Relaxed structures from a DFT study of a free-standing (001) film of 6 cation layers cut from monoclinic (P21/c) HfO2; 2×1 cell, bare, doped with 1 Si for Hf per 53 Å² cell

They can include metastable forms, forms that only their symmetry keeps from distorting, and reference structures, such as a clean host or a free molecule. Many lattices were held, and may come from another functional. Learned potentials proposed many of the starting structures, and made any amorphous part.

A film (23 Hf, 48 O and 1 Si atoms), relaxed in r2SCAN+rVV10:
72
Lattice="10.1736 0 0 0 5.1829 0 0 0 29.3" pbc="T T F"
O 4.061 1.574 7.014
O 9.151 1.572 7.017
O 1.289 4.225 7.336
O 6.374 4.228 7.343
Hf 2.836 0.3 7.921
Hf 7.924 0.3 7.924
Hf 0.112 2.835 8.157
Hf 5.198 2.833 8.158
O 1.597 1.598 8.681
O 6.687 1.602 8.678
O 3.624 3.939 9.065
O 8.712 3.938 9.066
O 3.972 1.276 9.58
O 9.059 1.277 9.588
O 0.861 3.605 10.063
O 5.94 3.593 10.072
Hf 2.503 2.433 10.482
Hf 7.589 2.431 10.487
Hf 4.751 5.016 10.859
Hf 9.839 5.014 10.862
O 1.279 1.031 11.274
O 6.376 1.015 11.262
O 3.179 3.932 11.803
O 8.268 3.934 11.799
O 3.626 1.398 12.141
O 8.712 1.401 12.165
O 0.436 4.288 12.716
O 5.514 4.302 12.724
Hf 2.087 0.288 13.093
Hf 7.175 0.282 13.096
Hf 4.309 2.867 13.494
Hf 9.394 2.879 13.51
O 0.859 1.689 13.899
O 5.962 1.705 13.87
O 7.846 3.984 14.442
O 2.752 3.972 14.457
O 3.217 1.318 14.733
O 8.29 1.343 14.791
O 0.029 3.64 15.335
O 5.082 3.572 15.339
Hf 1.676 2.443 15.716
Hf 6.712 2.41 15.731
Hf 3.864 5.013 16.119
Hf 8.974 5.034 16.115
O 5.55 0.953 16.518
O 0.387 1.111 16.564
O 7.468 3.881 17.022
O 2.317 3.933 17.09
O 2.807 1.384 17.32
O 7.838 1.308 17.493
O 4.694 4.191 17.904
O 9.803 4.276 17.939
Hf 6.274 0.133 18.366
Hf 1.266 0.316 18.353
Hf 8.689 2.821 18.626
Hf 3.439 2.854 18.804
O 5.073 1.528 19.174
O 10.099 1.584 19.251
O 6.946 3.545 19.487
O 1.842 3.989 19.672
O 2.374 1.376 19.883
O 7.16 0.573 20.537
O 4.223 3.533 20.589
O 9.104 3.603 20.69
Si 7.574 4.196 20.921
Hf 5.518 2.074 21.124
Hf 0.846 2.455 21.055
Hf 2.732 5.026 21.439
O 1.037 0.791 21.975
O 4.338 0.897 22.065
O 6.779 3.404 22.056
O 1.964 3.438 22.286

A film (23 Hf, 48 O and 1 Si atoms), relaxed in r2SCAN+rVV10:
72
Lattice="10.1736 0 0 0 5.1829 0 0 0 29.2" pbc="T T F"
O 4.038 1.44 7.005
O 9.12 1.442 7.011
O 1.255 4.096 7.336
O 6.345 4.095 7.347
Hf 2.812 0.165 7.911
Hf 7.898 0.167 7.921
Hf 0.083 2.7 8.154
Hf 5.169 2.696 8.156
O 1.577 1.47 8.664
O 6.663 1.47 8.675
O 3.593 3.8 9.055
O 8.679 3.803 9.069
O 3.948 1.136 9.569
O 9.035 1.139 9.579
O 5.904 3.449 10.084
O 0.824 3.458 10.066
Hf 2.479 2.298 10.47
Hf 7.566 2.298 10.482
Hf 4.729 4.888 10.859
Hf 9.808 4.878 10.86
O 1.263 0.879 11.249
O 6.36 0.873 11.255
O 3.153 3.804 11.788
O 8.232 3.799 11.809
O 3.604 1.28 12.127
O 8.69 1.267 12.15
O 0.402 4.158 12.718
O 5.465 4.209 12.755
Hf 2.071 0.141 13.071
Hf 7.149 0.166 13.102
Hf 4.281 2.738 13.496
Hf 9.36 2.741 13.5
O 5.962 1.623 13.848
O 0.834 1.554 13.863
O 2.723 3.839 14.435
O 7.803 3.847 14.46
O 3.193 1.188 14.703
O 8.278 1.188 14.774
O 10.136 3.455 15.342
O 5.041 3.432 15.392
Hf 1.606 2.271 15.676
Hf 6.749 2.336 15.722
Hf 3.88 4.929 16.09
Hf 8.916 4.869 16.156
O 0.4 0.854 16.545
O 5.556 0.87 16.458
O 2.315 3.803 17.006
O 7.375 3.785 17.089
O 2.742 1.294 17.263
O 7.873 1.247 17.441
O 9.765 4.024 17.936
O 4.54 4.358 18.036
Hf 1.263 5.164 18.311
Hf 6.222 0.298 18.379
Hf 3.344 2.763 18.625
Hf 8.543 2.697 18.823
O 5.149 1.914 19.037
O 10.125 1.244 19.293
O 1.758 3.55 19.59
O 7.065 3.984 19.596
O 2.64 1.018 19.759
O 7.329 1.336 20.143
O 9.435 3.413 20.64
O 4.142 4.101 20.778
Hf 5.773 2.789 20.941
Hf 0.781 1.907 20.994
Si 3.431 0.385 21.153
Hf 8.224 4.915 21.224
O 4.661 1.325 21.655
O 9.558 0.964 21.984
O 2.119 0.679 22.059
O 6.9 3.842 22.195

A film (23 Hf, 48 O and 1 Si atoms), relaxed in r2SCAN+rVV10:
72
Lattice="10.1736 0 0 0 5.1829 0 0 0 29.2" pbc="T T F"
O 4.085 1.553 7.011
O 9.172 1.558 7.014
O 1.315 4.207 7.318
O 6.413 4.203 7.312
Hf 2.855 0.285 7.915
Hf 7.945 0.283 7.917
Hf 0.136 2.825 8.146
Hf 5.23 2.823 8.138
O 1.607 1.575 8.683
O 6.7 1.574 8.681
O 3.659 3.926 9.037
O 8.742 3.928 9.055
O 3.985 1.265 9.586
O 9.076 1.269 9.588
O 0.897 3.613 10.043
O 5.984 3.603 10.033
Hf 2.518 2.42 10.477
Hf 7.607 2.418 10.484
Hf 4.776 4.995 10.843
Hf 9.867 5.008 10.853
O 1.284 1.048 11.298
O 6.379 1.027 11.28
O 3.224 3.903 11.761
O 8.303 3.923 11.785
O 3.638 1.354 12.17
O 8.731 1.389 12.169
O 5.575 4.242 12.679
O 0.466 4.283 12.705
Hf 2.077 0.309 13.125
Hf 7.205 0.256 13.093
Hf 4.35 2.838 13.456
Hf 9.421 2.873 13.506
O 5.969 1.629 13.908
O 0.885 1.71 13.955
O 2.838 3.968 14.361
O 7.863 3.961 14.44
O 8.333 1.334 14.793
O 3.209 1.366 14.832
O 5.147 3.569 15.285
O 0.041 3.685 15.307
Hf 6.763 2.399 15.726
Hf 1.685 2.561 15.797
Hf 3.944 4.99 16.009
Hf 9.036 5.07 16.154
O 5.548 0.951 16.526
O 0.429 1.192 16.63
O 2.216 4.345 16.778
O 7.489 3.909 17.027
O 7.823 1.33 17.45
O 2.798 1.836 17.673
O 4.639 4.022 17.867
O 9.876 4.244 17.948
Hf 6.26 0.15 18.341
Hf 1.352 0.287 18.363
Hf 8.643 2.838 18.653
Si 3.76 2.871 18.739
O 4.896 1.573 19.051
O 10.055 1.496 19.234
O 2.387 3.824 19.276
O 7.042 3.764 19.543
O 7.167 1.008 20.144
O 1.969 0.895 20.361
O 4.379 3.431 20.358
O 9.371 3.491 20.57
Hf 5.696 2.105 21.046
Hf 0.459 2.026 21.167
Hf 3.012 4.611 21.2
Hf 7.978 4.663 21.295
O 4.527 0.718 21.828
O 9.365 0.79 22.035
O 1.751 3.356 22.045
O 6.779 3.376 22.189

A film (23 Hf, 48 O and 1 Si atoms), relaxed in r2SCAN+rVV10:
72
Lattice="10.1736 0 0 0 5.1829 0 0 0 29.2" pbc="T T F"
O 3.99 1.499 7.021
O 9.087 1.493 7.007
O 1.245 4.14 7.302
O 6.316 4.148 7.31
Hf 2.765 0.225 7.923
Hf 7.854 0.228 7.911
Hf 0.059 2.766 8.132
Hf 5.136 2.771 8.143
O 1.513 1.506 8.698
O 6.604 1.517 8.679
O 8.663 3.867 9.029
O 3.572 3.875 9.055
O 3.892 1.216 9.601
O 8.982 1.206 9.582
O 0.823 3.566 10.016
O 5.902 3.562 10.032
Hf 2.424 2.362 10.495
Hf 7.519 2.365 10.473
Hf 4.693 4.948 10.85
Hf 9.779 4.94 10.84
O 1.183 0.997 11.314
O 6.28 0.995 11.294
O 3.132 3.867 11.787
O 8.23 3.851 11.752
O 3.544 1.328 12.19
O 8.639 1.3 12.164
O 0.425 4.151 12.658
O 5.475 4.213 12.689
Hf 2.024 0.197 13.113
Hf 7.08 0.247 13.112
Hf 4.24 2.825 13.508
Hf 9.365 2.774 13.461
O 5.875 1.645 13.947
O 0.756 1.506 13.984
O 7.856 3.915 14.349
O 2.695 3.91 14.445
O 3.155 1.288 14.835
O 8.208 1.312 14.805
O 0.011 3.543 15.274
O 5.063 3.655 15.283
Hf 1.593 2.326 15.785
Hf 6.678 2.502 15.753
Hf 8.985 4.969 15.994
Hf 3.853 5 16.18
O 5.459 1.125 16.642
O 0.347 0.953 16.676
O 7.288 4.251 16.797
O 2.387 3.776 17.033
O 2.651 1.213 17.537
O 7.86 1.737 17.541
O 9.672 3.994 17.823
O 4.796 4.145 17.903
Hf 6.378 0.2 18.356
Si 8.721 2.809 18.527
Hf 0.993 0.173 18.553
Hf 3.537 2.772 18.663
O 4.984 1.463 19.24
O 9.866 1.79 19.2
O 7.579 3.68 19.364
O 2.134 3.931 19.55
O 7.169 0.931 20.21
O 2.065 1.219 20.205
O 9.964 4.194 20.409
O 4.48 3.636 20.483
Hf 5.807 2.248 21.073
Hf 0.707 2.525 21.08
Hf 3.153 4.913 21.23
Hf 8.34 4.901 21.233
O 9.561 1.304 21.915
O 4.55 1.018 21.976
O 7.097 3.547 22.006
O 1.977 3.671 22.193

A film (23 Hf, 48 O and 1 Si atoms), relaxed in r2SCAN+rVV10:
72
Lattice="10.1736 0 0 0 5.1829 0 0 0 29.1" pbc="T T F"
O 4.029 1.477 6.994
O 9.112 1.478 6.997
O 1.254 4.132 7.313
O 6.341 4.13 7.315
Hf 2.801 0.204 7.9
Hf 7.885 0.205 7.903
Hf 0.077 2.741 8.134
Hf 5.164 2.739 8.134
O 1.563 1.505 8.654
O 6.646 1.502 8.664
O 3.589 3.841 9.041
O 8.678 3.846 9.041
O 3.935 1.178 9.564
O 9.018 1.185 9.57
O 0.823 3.505 10.041
O 5.909 3.507 10.044
Hf 2.467 2.338 10.461
Hf 7.548 2.336 10.47
Hf 4.716 4.919 10.842
Hf 9.802 4.918 10.835
O 1.248 0.927 11.241
O 6.33 0.93 11.258
O 3.146 3.838 11.776
O 8.233 3.838 11.772
O 3.589 1.305 12.135
O 8.671 1.304 12.154
O 0.394 4.203 12.691
O 5.489 4.185 12.702
Hf 2.046 0.194 13.069
Hf 7.138 0.185 13.086
Hf 4.276 2.772 13.484
Hf 9.36 2.786 13.484
O 0.845 1.621 13.853
O 5.895 1.565 13.888
O 2.725 3.887 14.415
O 7.808 3.881 14.407
O 3.179 1.237 14.748
O 8.257 1.243 14.798
O 0.004 3.55 15.302
O 5.045 3.485 15.353
Hf 6.696 2.306 15.726
Hf 1.635 2.36 15.692
Hf 3.841 4.941 16.094
Hf 8.934 4.903 16.116
O 0.382 0.979 16.477
O 5.474 0.906 16.586
O 7.496 3.695 16.952
O 2.399 3.814 17.033
O 2.747 1.313 17.391
O 7.553 1.216 17.581
O 9.742 4.239 17.915
O 4.775 4.334 17.971
Si 6.047 0.372 18.204
Hf 1.105 0.326 18.345
Hf 3.487 2.857 18.672
Hf 8.354 2.919 18.724
O 5.205 1.58 19.083
O 10.043 1.728 19.089
O 6.991 4.572 19.309
O 1.984 4.041 19.526
O 2.255 1.41 20.064
O 7.466 1.811 20.356
O 9.338 3.815 20.44
O 4.285 3.668 20.461
Hf 0.659 2.559 20.957
Hf 8.124 0.024 21.113
Hf 5.739 2.503 21.117
Hf 3.049 5.033 21.193
O 9.742 1.155 21.806
O 4.537 1.108 21.876
O 6.824 4.004 22.013
O 1.809 3.811 22.106

A film (23 Hf, 48 O and 1 Si atoms), relaxed in r2SCAN+rVV10:
72
Lattice="10.1736 0 0 0 5.1829 0 0 0 29.2" pbc="T T F"
O 4.069 1.466 7.025
O 9.157 1.453 7.035
O 1.303 4.1 7.328
O 6.419 4.099 7.308
Hf 2.833 0.193 7.915
Hf 7.927 0.184 7.939
Hf 5.218 2.74 8.143
Hf 0.126 2.72 8.162
O 1.579 1.456 8.722
O 6.67 1.467 8.705
O 3.68 3.878 9.014
O 8.731 3.821 9.07
O 3.962 1.215 9.616
O 9.052 1.157 9.614
O 5.993 3.538 10.029
O 0.874 3.486 10.059
Hf 2.457 2.27 10.537
Hf 7.596 2.332 10.495
Hf 4.773 4.926 10.818
Hf 9.838 4.882 10.875
O 1.273 0.873 11.349
O 6.351 0.978 11.318
O 3.247 3.807 11.713
O 8.259 3.821 11.81
O 3.593 1.231 12.241
O 8.724 1.263 12.19
O 0.442 4.077 12.69
O 5.547 4.2 12.679
Hf 7.177 0.185 13.114
Hf 2.094 0.024 13.181
Hf 4.353 2.776 13.401
Hf 9.438 2.695 13.55
O 5.952 1.632 13.912
O 0.852 1.415 13.979
O 2.622 3.427 14.165
O 7.857 3.844 14.45
O 8.235 1.226 14.803
O 3.22 0.714 15.038
O 0.07 3.5 15.345
O 4.972 3.669 15.324
Hf 1.764 2.291 15.71
Hf 6.67 2.39 15.716
Hf 9.006 4.913 16.083
Si 4.113 4.874 16.177
O 5.363 0.931 16.432
O 0.345 1.02 16.55
O 2.658 3.991 16.763
O 7.392 3.923 17.029
O 7.735 1.42 17.399
O 2.585 1.532 17.536
O 4.698 4.342 17.79
O 9.767 4.227 17.923
Hf 6.252 0.346 18.346
Hf 1.1 0.398 18.385
Hf 3.444 2.991 18.631
Hf 8.466 2.917 18.719
O 5.044 1.771 19.102
O 10.018 1.676 19.242
O 1.97 4.084 19.513
O 7.021 4.086 19.605
O 2.193 1.409 20.208
O 7.336 1.426 20.155
O 4.348 3.832 20.435
O 9.398 3.794 20.517
Hf 5.771 2.548 21.027
Hf 0.652 2.506 21.093
Hf 3.067 5.073 21.244
Hf 8.146 5.078 21.292
O 4.585 1.173 21.848
O 9.634 1.164 21.959
O 1.829 3.811 22.142
O 6.905 3.807 22.175

A film (23 Hf, 48 O and 1 Si atoms), relaxed in r2SCAN+rVV10:
72
Lattice="10.1736 0 0 0 5.1829 0 0 0 29.1" pbc="T T F"
O 4.042 1.581 6.999
O 9.137 1.59 6.989
O 1.275 4.24 7.302
O 6.374 4.235 7.284
Hf 2.811 0.317 7.906
Hf 7.908 0.314 7.889
Hf 0.097 2.855 8.127
Hf 5.191 2.858 8.113
O 6.661 1.606 8.649
O 1.568 1.611 8.674
O 3.62 3.955 9.019
O 8.701 3.957 9.027
O 3.941 1.293 9.585
O 9.036 1.296 9.56
O 5.942 3.632 10.004
O 0.859 3.653 10.03
Hf 7.564 2.448 10.45
Hf 2.481 2.459 10.469
Hf 4.742 5.022 10.83
Hf 9.831 5.046 10.836
O 6.356 1.042 11.249
O 1.231 1.103 11.289
O 3.176 3.953 11.741
O 8.266 3.947 11.754
O 8.697 1.414 12.13
O 3.603 1.403 12.194
O 5.554 4.249 12.65
O 0.409 4.336 12.718
Hf 2.057 0.347 13.108
Hf 7.173 0.278 13.064
Hf 4.304 2.912 13.486
Hf 9.383 2.875 13.461
O 5.915 1.643 13.852
O 0.843 1.749 13.957
O 2.861 4.127 14.322
O 7.918 3.977 14.424
O 8.296 1.309 14.732
O 2.921 1.452 14.956
O 5.127 3.579 15.274
O 0.131 3.486 15.352
Si 1.42 2.288 15.578
Hf 6.683 2.331 15.691
Hf 3.744 4.896 16.085
Hf 9.024 4.964 16.058
O 5.451 0.906 16.433
O 0.582 1.055 16.427
O 2.305 3.288 16.738
O 7.463 3.813 16.97
O 7.838 1.255 17.347
O 2.888 0.85 17.636
O 4.665 4.024 17.806
O 9.747 4.229 17.861
Hf 6.24 0.121 18.243
Hf 1.15 0.202 18.399
Hf 3.435 2.628 18.587
Hf 8.516 2.783 18.651
O 5.079 1.499 19.107
O 10.14 1.629 19.121
O 1.996 3.853 19.477
O 7.039 3.898 19.542
O 7.413 1.255 20.067
O 2.232 1.214 20.171
O 4.336 3.526 20.407
O 9.445 3.662 20.439
Hf 5.824 2.329 20.978
Hf 0.705 2.372 21.026
Hf 3.135 4.854 21.184
Hf 8.169 4.91 21.227
O 4.667 0.919 21.804
O 9.672 1.011 21.849
O 1.869 3.648 22.111
O 6.954 3.61 22.111

A film (23 Hf, 48 O and 1 Si atoms), relaxed in r2SCAN+rVV10:
72
Lattice="10.1736 0 0 0 5.1829 0 0 0 29.1" pbc="T T F"
O 4.12 1.586 6.977
O 9.176 1.555 7.007
O 1.384 4.194 7.231
O 6.403 4.28 7.292
Hf 2.896 0.288 7.858
Hf 7.914 0.351 7.936
Hf 0.184 2.84 8.066
Hf 5.239 2.872 8.112
O 1.614 1.54 8.633
O 6.715 1.676 8.716
O 3.654 3.936 9.003
O 8.827 3.996 8.952
O 4.018 1.294 9.544
O 9.05 1.359 9.657
O 0.928 3.575 9.948
O 6.001 3.724 9.986
Hf 2.539 2.407 10.427
Hf 7.614 2.587 10.544
Hf 9.903 4.988 10.69
Hf 4.842 5.092 10.858
O 1.31 0.963 11.216
O 6.397 1.193 11.317
O 8.182 4.368 11.534
O 3.221 3.934 11.719
O 3.61 1.379 12.112
O 8.781 1.971 12.408
O 0.379 4.08 12.6
O 5.546 4.306 12.686
Hf 2.125 0.177 12.999
Hf 7.268 0.294 13.109
Hf 4.354 2.847 13.435
Si 9.869 2.778 13.398
O 0.864 1.645 13.696
O 5.898 1.62 13.843
O 2.694 3.855 14.345
O 7.669 3.934 14.436
O 3.121 1.199 14.684
O 8.229 1.183 14.78
O 10.04 3.373 14.994
O 5.003 3.469 15.311
Hf 1.617 2.292 15.638
Hf 6.73 2.334 15.627
Hf 8.845 4.844 15.979
Hf 3.839 4.915 16.062
O 0.416 0.812 16.312
O 5.477 0.898 16.438
O 2.28 3.761 16.949
O 7.36 3.766 17.031
O 2.703 1.243 17.334
O 7.834 1.214 17.358
O 9.768 4.034 17.74
O 4.597 4.184 17.899
Hf 1.128 0.124 18.222
Hf 6.244 0.169 18.285
Hf 8.49 2.731 18.642
Hf 3.408 2.737 18.66
O 10.129 1.527 19.045
O 5.057 1.592 19.081
O 1.94 3.913 19.528
O 7.032 3.902 19.561
O 7.37 1.24 20.081
O 2.297 1.259 20.071
O 9.425 3.599 20.398
O 4.306 3.576 20.471
Hf 0.718 2.345 20.956
Hf 5.801 2.349 20.99
Hf 3.071 4.89 21.206
Hf 8.175 4.874 21.2
O 4.622 0.953 21.802
O 9.715 0.963 21.783
O 1.833 3.615 22.101
O 6.962 3.602 22.123
